Relaxed structures from a DFT study of Si on Ir's site at the 1/2⟨110⟩ 60° dislocation in Ir (Fm-3m)

They can include metastable forms and reference structures, such as a clean host or a free molecule. Learned potentials proposed many of the starting structures, and made any amorphous part.

The defect in the dipole's cell (Ir629Si), relaxed in PBEsol with the first 420 atoms held:
630
Lattice="41.2196 0 -0.6772 1.2199 26.5685 0.7014 0 0 8.1259" pbc="T T T"
Ir 24.336 1.26 -0.314
Ir 35.643 3.057 -0.193
Ir 30.854 3.17 -0.224
Ir 26.027 3.374 -0.24
Ir 32.51 5.323 -0.163
Ir 27.737 5.492 -0.171
Ir 22.82 5.698 -0.175
Ir 40.429 3.069 -0.131
Ir 37.247 5.254 -0.142
Ir 34.148 7.5 -0.118
Ir 38.822 7.468 -0.115
Ir 29.502 7.641 -0.119
Ir 24.94 7.872 -0.109
Ir 20.484 8.04 -0.073
Ir 26.536 10.019 -0.053
Ir 16.011 7.983 0.024
Ir 21.998 10.23 -0.01
Ir 23.564 12.403 0.025
Ir 17.475 10.246 0.074
Ir 19.005 12.484 0.07
Ir 15.953 14.682 0.139
Ir 20.551 14.695 0.09
Ir 22.118 16.889 0.12
Ir 12.946 10.178 0.213
Ir 14.444 12.432 0.158
Ir 11.351 14.57 0.23
Ir 23.715 19.074 0.159
Ir 11.497 7.925 0.259
Ir 9.859 12.287 0.304
Ir 23.893 25.694 0.313
Ir 8.376 9.992 0.387
Ir 5.27 12.09 0.448
Ir 6.76 14.384 0.36
Ir 2.274 7.549 0.544
Ir 6.922 7.704 0.468
Ir 3.773 9.811 0.503
Ir 2.463 0.949 0.604
Ir 3.997 3.19 0.607
Ir 0.762 5.301 0.563
Ir 5.506 5.436 0.586
Ir 7.292 1.122 0.678
Ir 8.803 3.365 0.669
Ir 10.305 5.602 0.677
Ir 12.145 1.304 0.775
Ir 17.028 1.386 0.948
Ir 13.699 3.519 0.879
Ir 21.9 1.357 1.022
Ir 18.641 3.585 1.041
Ir 26.766 1.15 1.052
Ir 33.252 3.097 1.143
Ir 28.447 3.265 1.122
Ir 23.597 3.489 1.104
Ir 15.245 5.711 1.092
Ir 38.034 3.048 1.187
Ir 34.88 5.274 1.2
Ir 39.614 5.263 1.228
Ir 30.131 5.398 1.186
Ir 25.317 5.599 1.183
Ir 20.22 5.746 1.175
Ir 36.484 7.469 1.239
Ir 41.159 7.496 1.235
Ir 31.819 7.558 1.235
Ir 27.206 7.746 1.238
Ir 18.258 8.008 1.315
Ir 22.705 7.995 1.259
Ir 24.265 10.141 1.319
Ir 19.733 10.259 1.379
Ir 25.842 12.299 1.363
Ir 21.284 12.469 1.398
Ir 22.851 14.649 1.43
Ir 5.482 23.209 1.39
Ir 6.988 25.452 1.382
Ir 13.752 7.978 1.495
Ir 15.216 10.219 1.49
Ir 16.726 12.467 1.462
Ir 13.652 14.636 1.533
Ir 18.251 14.704 1.465
Ir 15.171 16.891 1.512
Ir 19.802 16.921 1.481
Ir 12.038 19.034 1.535
Ir 16.707 19.131 1.51
Ir 21.382 19.122 1.511
Ir 8.789 21.141 1.481
Ir 13.537 21.285 1.504
Ir 18.272 21.353 1.531
Ir 10.291 23.387 1.456
Ir 15.081 23.522 1.514
Ir 11.82 25.629 1.454
Ir 12.154 12.372 1.579
Ir 9.054 14.484 1.645
Ir 10.546 16.768 1.584
Ir 7.398 18.868 1.626
Ir 23.007 21.306 1.554
Ir 24.653 23.467 1.613
Ir 19.867 23.557 1.579
Ir 16.652 25.742 1.564
Ir 21.483 25.749 1.647
Ir 9.222 7.81 1.74
Ir 10.664 10.097 1.656
Ir 7.565 12.187 1.735
Ir 5.95 16.577 1.71
Ir 26.309 25.604 1.682
Ir 6.079 9.893 1.807
Ir 4.466 14.286 1.794
Ir 0.049 0.886 1.904
Ir 1.602 3.119 1.934
Ir 3.131 5.362 1.928
Ir 4.603 7.618 1.871
Ir 1.461 9.747 1.895
Ir 2.972 12.011 1.86
Ir 4.875 1.031 1.997
Ir 6.399 3.274 1.99
Ir 7.892 5.521 1.958
Ir 9.719 1.218 2.072
Ir 11.224 3.461 2.081
Ir 14.583 1.353 2.225
Ir 19.468 1.397 2.347
Ir 16.165 3.555 2.34
Ir 12.782 5.647 2.277
Ir 24.336 1.26 2.395
Ir 21.138 3.581 2.435
Ir 35.643 3.057 2.515
Ir 30.854 3.17 2.485
Ir 26.027 3.374 2.469
Ir 32.51 5.323 2.546
Ir 27.737 5.492 2.538
Ir 17.706 5.741 2.507
Ir 22.82 5.698 2.534
Ir 40.429 3.069 2.577
Ir 37.247 5.254 2.567
Ir 34.148 7.5 2.59
Ir 38.822 7.468 2.594
Ir 29.502 7.641 2.589
Ir 24.94 7.872 2.6
Ir 20.484 8.04 2.636
Ir 16.011 7.983 2.732
Ir 26.536 10.019 2.656
Ir 21.998 10.23 2.698
Ir 23.564 12.403 2.733
Ir 4.559 25.355 2.693
Ir 17.475 10.246 2.783
Ir 19.005 12.484 2.778
Ir 15.953 14.682 2.848
Ir 20.551 14.695 2.799
Ir 17.486 16.921 2.847
Ir 22.118 16.889 2.828
Ir 6.395 21.055 2.807
Ir 11.166 21.22 2.848
Ir 7.888 23.301 2.78
Ir 12.688 23.464 2.837
Ir 9.407 25.544 2.772
Ir 12.946 10.178 2.922
Ir 14.444 12.432 2.867
Ir 11.351 14.57 2.938
Ir 12.857 16.839 2.896
Ir 9.711 18.96 2.923
Ir 14.371 19.093 2.871
Ir 19.045 19.142 2.863
Ir 23.715 19.074 2.867
Ir 15.905 21.333 2.87
Ir 20.639 21.343 2.898
Ir 17.475 23.554 2.904
Ir 14.233 25.7 2.857
Ir 11.497 7.925 2.968
Ir 9.859 12.287 3.013
Ir 8.244 16.68 2.993
Ir 22.258 23.529 2.953
Ir 23.893 25.694 3.022
Ir 19.07 25.762 2.969
Ir 8.376 9.992 3.096
Ir 6.76 14.384 3.069
Ir 5.106 18.754 3.079
Ir 6.922 7.704 3.177
Ir 3.773 9.811 3.212
Ir 5.27 12.09 3.156
Ir 2.463 0.949 3.312
Ir 3.997 3.19 3.316
Ir 0.762 5.301 3.272
Ir 5.506 5.436 3.295
Ir 2.274 7.549 3.253
Ir 7.292 1.122 3.386
Ir 8.803 3.365 3.377
Ir 10.305 5.602 3.386
Ir 12.145 1.304 3.484
Ir 13.699 3.519 3.587
Ir 17.028 1.386 3.657
Ir 21.9 1.357 3.731
Ir 18.641 3.585 3.749
Ir 26.766 1.15 3.761
Ir 28.447 3.265 3.831
Ir 23.597 3.489 3.813
Ir 15.245 5.711 3.801
Ir 38.034 3.048 3.895
Ir 33.252 3.097 3.852
Ir 34.88 5.274 3.908
Ir 39.614 5.263 3.937
Ir 30.131 5.398 3.894
Ir 25.317 5.599 3.892
Ir 20.22 5.746 3.883
Ir 36.484 7.469 3.947
Ir 41.159 7.496 3.944
Ir 31.819 7.558 3.943
Ir 27.206 7.746 3.947
Ir 18.258 8.008 4.023
Ir 22.705 7.995 3.968
Ir 24.265 10.141 4.028
Ir 19.733 10.259 4.088
Ir 25.842 12.299 4.071
Ir 21.284 12.469 4.106
Ir 22.851 14.649 4.139
Ir 5.482 23.209 4.098
Ir 6.988 25.452 4.091
Ir 13.752 7.978 4.203
Ir 15.216 10.219 4.199
Ir 16.726 12.467 4.17
Ir 13.652 14.636 4.241
Ir 18.251 14.704 4.174
Ir 15.171 16.891 4.221
Ir 19.802 16.921 4.19
Ir 12.038 19.034 4.244
Ir 16.707 19.132 4.218
Ir 21.382 19.122 4.219
Ir 8.789 21.141 4.19
Ir 13.537 21.285 4.213
Ir 18.272 21.353 4.239
Ir 10.291 23.387 4.164
Ir 15.081 23.522 4.222
Ir 11.82 25.629 4.163
Ir 12.154 12.372 4.288
Ir 10.546 16.768 4.292
Ir 7.398 18.868 4.335
Ir 23.007 21.306 4.263
Ir 24.653 23.467 4.322
Ir 19.867 23.557 4.287
Ir 16.652 25.742 4.273
Ir 9.222 7.81 4.449
Ir 10.664 10.097 4.365
Ir 7.565 12.187 4.444
Ir 9.054 14.484 4.353
Ir 5.95 16.577 4.419
Ir 26.309 25.604 4.39
Ir 21.483 25.749 4.355
Ir 6.079 9.893 4.516
Ir 4.466 14.286 4.503
Ir 0.049 0.886 4.613
Ir 1.602 3.119 4.642
Ir 3.131 5.362 4.637
Ir 4.603 7.618 4.579
Ir 1.461 9.747 4.604
Ir 2.972 12.011 4.569
Ir 4.875 1.031 4.705
Ir 6.399 3.274 4.699
Ir 7.892 5.521 4.667
Ir 9.719 1.218 4.78
Ir 11.224 3.461 4.79
Ir 14.583 1.353 4.933
Ir 16.165 3.555 5.048
Ir 12.782 5.647 4.985
Ir 24.336 1.26 5.103
Ir 19.468 1.397 5.056
Ir 21.138 3.581 5.144
Ir 35.643 3.057 5.224
Ir 30.854 3.17 5.194
Ir 26.027 3.374 5.178
Ir 27.737 5.492 5.246
Ir 17.706 5.741 5.216
Ir 22.82 5.698 5.243
Ir 40.429 3.069 5.286
Ir 32.51 5.323 5.254
Ir 37.247 5.254 5.275
Ir 34.148 7.5 5.299
Ir 38.822 7.468 5.302
Ir 29.502 7.641 5.298
Ir 24.94 7.872 5.308
Ir 20.484 8.04 5.344
Ir 16.011 7.983 5.441
Ir 26.536 10.019 5.365
Ir 21.998 10.23 5.407
Ir 23.564 12.403 5.442
Ir 4.559 25.355 5.402
Ir 17.475 10.246 5.492
Ir 19.005 12.484 5.487
Ir 20.551 14.695 5.508
Ir 22.118 16.889 5.537
Ir 6.395 21.055 5.516
Ir 7.888 23.301 5.489
Ir 12.688 23.464 5.546
Ir 9.407 25.544 5.481
Ir 12.946 10.178 5.63
Ir 14.444 12.432 5.576
Ir 11.351 14.57 5.647
Ir 15.953 14.682 5.556
Ir 12.857 16.839 5.605
Ir 17.486 16.921 5.556
Ir 9.711 18.96 5.631
Ir 14.371 19.093 5.58
Ir 19.045 19.142 5.572
Ir 23.715 19.074 5.576
Ir 11.166 21.22 5.557
Ir 15.905 21.333 5.579
Ir 20.639 21.343 5.607
Ir 17.475 23.554 5.613
Ir 14.233 25.7 5.565
Ir 11.497 7.925 5.676
Ir 9.859 12.287 5.722
Ir 8.244 16.68 5.702
Ir 22.258 23.529 5.662
Ir 23.893 25.694 5.73
Ir 19.07 25.762 5.678
Ir 8.376 9.992 5.804
Ir 6.76 14.384 5.778
Ir 5.106 18.754 5.788
Ir 6.922 7.704 5.885
Ir 3.773 9.811 5.921
Ir 5.27 12.09 5.865
Ir 2.463 0.949 6.021
Ir 3.997 3.19 6.024
Ir 0.762 5.301 5.981
Ir 5.506 5.436 6.003
Ir 2.274 7.549 5.961
Ir 7.292 1.122 6.095
Ir 8.803 3.365 6.086
Ir 10.305 5.602 6.094
Ir 12.145 1.304 6.192
Ir 13.699 3.519 6.296
Ir 17.028 1.386 6.366
Ir 21.9 1.357 6.439
Ir 26.766 1.15 6.47
Ir 28.447 3.265 6.539
Ir 23.597 3.489 6.521
Ir 18.641 3.585 6.458
Ir 15.245 5.711 6.509
Ir 38.034 3.048 6.604
Ir 33.252 3.097 6.561
Ir 34.88 5.274 6.617
Ir 39.614 5.263 6.645
Ir 30.131 5.398 6.603
Ir 25.317 5.599 6.6
Ir 20.22 5.746 6.592
Ir 36.484 7.469 6.656
Ir 41.159 7.496 6.652
Ir 31.819 7.558 6.652
Ir 27.206 7.746 6.655
Ir 18.258 8.008 6.732
Ir 22.705 7.995 6.677
Ir 24.265 10.141 6.737
Ir 19.733 10.259 6.796
Ir 25.842 12.299 6.78
Ir 21.284 12.469 6.815
Ir 22.851 14.649 6.848
Ir 5.482 23.209 6.807
Ir 6.988 25.452 6.799
Ir 13.752 7.978 6.912
Ir 15.216 10.219 6.908
Ir 16.726 12.467 6.879
Ir 18.251 14.704 6.882
Ir 15.171 16.891 6.929
Ir 19.802 16.921 6.899
Ir 16.707 19.132 6.927
Ir 21.382 19.122 6.928
Ir 8.789 21.141 6.899
Ir 13.537 21.285 6.922
Ir 18.272 21.353 6.948
Ir 10.291 23.387 6.873
Ir 15.081 23.522 6.931
Ir 11.82 25.629 6.871
Ir 12.154 12.372 6.997
Ir 13.652 14.636 6.95
Ir 10.546 16.768 7.001
Ir 7.398 18.868 7.043
Ir 12.038 19.034 6.952
Ir 23.007 21.306 6.971
Ir 24.653 23.467 7.03
Ir 19.867 23.557 6.996
Ir 16.652 25.742 6.982
Ir 10.664 10.097 7.074
Ir 9.054 14.484 7.062
Ir 5.95 16.577 7.128
Ir 26.309 25.604 7.099
Ir 21.483 25.749 7.064
Ir 9.222 7.81 7.158
Ir 6.079 9.893 7.224
Ir 7.565 12.187 7.153
Ir 4.466 14.286 7.211
Ir 0.049 0.886 7.322
Ir 3.131 5.362 7.346
Ir 4.603 7.618 7.288
Ir 1.461 9.747 7.313
Ir 2.972 12.011 7.277
Ir 4.875 1.031 7.414
Ir 1.602 3.119 7.351
Ir 6.399 3.274 7.407
Ir 7.892 5.521 7.376
Ir 9.719 1.218 7.489
Ir 11.224 3.461 7.498
Ir 14.583 1.353 7.642
Ir 12.782 5.647 7.694
Ir 19.468 1.397 7.765
Ir 16.165 3.555 7.757
Ir 21.138 3.581 7.852
Ir 17.706 5.741 7.925
Ir 4.559 25.355 8.11
Ir 6.395 21.055 8.225
Ir 7.888 23.301 8.198
Ir 9.407 25.544 8.19
Ir 12.857 16.839 8.313
Ir 17.486 16.921 8.265
Ir 9.711 18.96 8.34
Ir 14.371 19.093 8.289
Ir 19.045 19.142 8.28
Ir 11.166 21.22 8.266
Ir 15.905 21.333 8.287
Ir 20.639 21.343 8.316
Ir 12.688 23.464 8.254
Ir 17.475 23.554 8.321
Ir 14.233 25.7 8.274
Ir 8.244 16.68 8.411
Ir 22.258 23.529 8.371
Ir 19.07 25.762 8.387
Ir 5.106 18.754 8.497
Ir 34.019 0.87 -0.259
Ir 29.191 1.04 -0.291
Ir 38.843 0.851 -0.191
Ir 35.734 9.692 -0.085
Ir 40.366 9.703 -0.112
Ir 31.112 9.808 -0.073
Ir 37.292 11.898 -0.064
Ir 38.82 14.137 -0.055
Ir 40.331 16.384 -0.079
Ir 41.794 18.63 -0.05
Ir 32.692 11.978 -0.036
Ir 28.12 12.187 -0.006
Ir 34.266 14.151 0
Ir 29.713 14.359 0.035
Ir 35.819 16.348 0.019
Ir 25.147 14.572 0.064
Ir 31.305 16.527 0.083
Ir 26.733 16.743 0.108
Ir 37.198 18.633 0.154
Ir 32.992 18.683 0.175
Ir 28.352 18.904 0.162
Ir 35.162 20.757 0.243
Ir 30.173 21.049 0.213
Ir 25.383 21.239 0.207
Ir 40.237 20.881 0.27
Ir 36.799 22.991 0.342
Ir 31.905 23.162 0.287
Ir 27.056 23.379 0.269
Ir 28.733 25.498 0.339
Ir 3.66 16.479 0.444
Ir 38.456 25.206 0.429
Ir 33.599 25.272 0.373
Ir 2.171 14.213 0.514
Ir 41.781 23.074 0.466
Ir 0.67 11.954 0.551
Ir 36.428 0.844 1.121
Ir 31.611 0.939 1.077
Ir 33.42 9.736 1.275
Ir 38.052 9.678 1.258
Ir 28.819 9.908 1.289
Ir 34.99 11.924 1.307
Ir 39.59 11.915 1.263
Ir 30.404 12.082 1.334
Ir 36.543 14.12 1.33
Ir 41.102 14.163 1.252
Ir 38.064 16.369 1.326
Ir 3.973 20.984 1.347
Ir 2.132 25.278 1.273
Ir 31.984 14.231 1.372
Ir 27.433 14.47 1.405
Ir 33.565 16.383 1.405
Ir 29.027 16.638 1.45
Ir 39.515 18.626 1.394
Ir 24.43 16.829 1.468
Si 35.076 18.611 1.528
Ir 30.662 18.791 1.503
Ir 26.042 19.001 1.513
Ir 32.594 20.94 1.576
Ir 37.798 20.88 1.599
Ir 27.771 21.153 1.566
Ir 29.47 23.276 1.632
Ir 34.352 23.021 1.669
Ir 39.333 23.048 1.747
Ir 36.025 25.212 1.748
Ir 31.161 25.386 1.705
Ir 40.914 25.245 1.848
Ir 1.38 16.412 1.883
Ir 2.833 18.654 1.853
Ir 34.019 0.871 2.45
Ir 29.191 1.041 2.417
Ir 1.48 20.938 2.427
Ir 38.849 0.855 2.519
Ir 35.734 9.692 2.622
Ir 40.366 9.703 2.598
Ir 31.112 9.809 2.635
Ir 37.293 11.895 2.638
Ir 38.819 14.14 2.649
Ir 40.329 16.385 2.628
Ir 41.796 18.627 2.644
Ir 32.692 11.978 2.676
Ir 28.12 12.185 2.701
Ir 34.267 14.159 2.706
Ir 29.712 14.358 2.744
Ir 35.807 16.375 2.713
Ir 3.048 23.115 2.668
Ir 25.147 14.572 2.772
Ir 31.3 16.519 2.788
Ir 26.733 16.742 2.815
Ir 37.235 18.619 2.782
Ir 32.94 18.655 2.83
Ir 28.354 18.904 2.859
Ir 35.268 20.843 2.948
Ir 30.174 21.048 2.922
Ir 25.382 21.239 2.915
Ir 40.245 20.884 2.982
Ir 36.842 23.018 3.047
Ir 31.902 23.158 2.994
Ir 27.056 23.379 2.979
Ir 28.733 25.498 3.048
Ir 38.467 25.215 3.136
Ir 33.597 25.272 3.078
Ir 2.171 14.212 3.223
Ir 3.662 16.479 3.153
Ir 41.782 23.076 3.177
Ir 0.67 11.954 3.261
Ir 36.43 0.845 3.83
Ir 31.613 0.935 3.788
Ir 33.42 9.736 3.983
Ir 38.051 9.684 3.969
Ir 28.818 9.905 3.998
Ir 34.991 11.918 4.014
Ir 39.589 11.918 3.972
Ir 30.4 12.073 4.043
Ir 36.547 14.115 4.032
Ir 41.101 14.164 3.958
Ir 38.072 16.365 4.034
Ir 2.132 25.278 3.982
Ir 31.986 14.238 4.079
Ir 27.433 14.468 4.113
Ir 33.559 16.396 4.121
Ir 39.535 18.619 4.088
Ir 3.97 20.983 4.057
Ir 29.02 16.633 4.157
Ir 24.431 16.829 4.177
Ir 35.081 18.55 4.242
Ir 30.635 18.787 4.207
Ir 26.052 19.001 4.224
Ir 32.619 20.939 4.284
Ir 37.774 20.864 4.307
Ir 27.768 21.151 4.274
Ir 29.467 23.274 4.34
Ir 34.342 23.039 4.375
Ir 31.158 25.388 4.414
Ir 39.317 23.045 4.453
Ir 36.03 25.215 4.457
Ir 1.38 16.412 4.591
Ir 2.827 18.654 4.566
Ir 40.909 25.241 4.557
Ir 29.189 1.041 5.126
Ir 1.468 20.934 5.133
Ir 34.019 0.871 5.159
Ir 38.848 0.855 5.227
Ir 35.735 9.69 5.331
Ir 40.367 9.705 5.305
Ir 31.113 9.808 5.344
Ir 37.289 11.912 5.349
Ir 40.332 16.38 5.336
Ir 32.691 11.98 5.383
Ir 28.118 12.183 5.41
Ir 34.266 14.148 5.415
Ir 38.823 14.141 5.358
Ir 35.833 16.322 5.436
Ir 41.773 18.63 5.369
Ir 3.042 23.113 5.376
Ir 29.712 14.354 5.454
Ir 25.147 14.572 5.481
Ir 31.29 16.517 5.5
Ir 26.733 16.744 5.525
Ir 37.313 18.572 5.5
Ir 32.86 18.653 5.557
Ir 28.374 18.905 5.577
Ir 30.18 21.051 5.63
Ir 25.38 21.24 5.624
Ir 35.222 20.862 5.656
Ir 40.225 20.884 5.692
Ir 31.896 23.161 5.703
Ir 27.056 23.379 5.687
Ir 36.831 23.012 5.764
Ir 38.463 25.213 5.848
Ir 33.602 25.262 5.788
Ir 28.732 25.498 5.756
Ir 2.17 14.213 5.932
Ir 3.66 16.477 5.861
Ir 41.78 23.072 5.887
Ir 0.67 11.954 5.969
Ir 36.429 0.844 6.538
Ir 31.611 0.939 6.494
Ir 33.42 9.735 6.692
Ir 38.05 9.686 6.674
Ir 28.817 9.905 6.707
Ir 34.991 11.916 6.724
Ir 39.589 11.918 6.68
Ir 30.399 12.071 6.75
Ir 36.547 14.109 6.744
Ir 41.101 14.163 6.67
Ir 2.131 25.277 6.691
Ir 31.985 14.236 6.792
Ir 27.433 14.47 6.823
Ir 33.558 16.389 6.826
Ir 38.079 16.358 6.751
Ir 35.098 18.507 6.804
Ir 39.528 18.625 6.83
Ir 3.974 20.984 6.765
Ir 29.02 16.635 6.871
Ir 24.43 16.829 6.886
Ir 30.647 18.793 6.939
Ir 26.049 19.001 6.928
Ir 32.605 20.937 6.977
Ir 37.77 20.854 7.004
Ir 27.773 21.151 6.982
Ir 29.472 23.276 7.05
Ir 34.345 23.031 7.092
Ir 31.16 25.388 7.121
Ir 39.31 23.04 7.161
Ir 36.028 25.211 7.167
Ir 1.38 16.413 7.299
Ir 2.829 18.654 7.267
Ir 40.905 25.24 7.264
Ir 1.484 20.937 7.844
Ir 3.048 23.114 8.085
